Relaxed structures: Fm-3m Pt(111) on P41212 SiO2(101)

6 cells of Pt(111) on 1 of SiO2(101), with [1-21] along [010]; the film is strained by +2.8% and +1.3% in the plane and −2.5% along its normal. The learned potential PET-MAD placed the film on the substrate, for up to three pairs of terminations. DFT then relaxed up to 6 Å on each side of the interface, with the rest of the substrate held and the rest of the film rigid, and the same atoms of each slab alone.

The strained slab of Fm-3m Pt(111) alone (Pt36), relaxed in r2SCAN+rVV10:
36
Lattice="4.9536 0 0 0 8.4577 0 0 0 25.6" pbc="T T F"
Pt 3.29 0.052 7.322
Pt 0.813 1.461 7.322
Pt 3.288 2.871 7.321
Pt 0.812 4.281 7.321
Pt 3.289 5.69 7.321
Pt 0.812 7.099 7.322
Pt 4.918 0.047 9.549
Pt 2.44 1.457 9.549
Pt 4.915 2.866 9.548
Pt 2.438 4.276 9.549
Pt 4.915 5.685 9.549
Pt 2.44 7.095 9.548
Pt 1.593 0.044 11.722
Pt 4.069 1.454 11.722
Pt 1.591 2.863 11.722
Pt 4.068 4.273 11.721
Pt 1.591 5.683 11.722
Pt 4.069 7.093 11.722
Pt 3.226 0.044 13.897
Pt 0.749 1.453 13.897
Pt 3.226 2.863 13.897
Pt 0.749 4.272 13.897
Pt 3.226 5.682 13.897
Pt 0.749 7.092 13.897
Pt 4.871 0.045 16.087
Pt 2.394 1.455 16.087
Pt 4.871 2.865 16.087
Pt 2.394 4.274 16.087
Pt 4.871 5.684 16.087
Pt 2.394 7.093 16.087
Pt 1.562 0.048 18.317
Pt 4.038 1.458 18.317
Pt 1.562 2.868 18.317
Pt 4.038 4.277 18.317
Pt 1.562 5.687 18.317
Pt 4.038 7.096 18.317
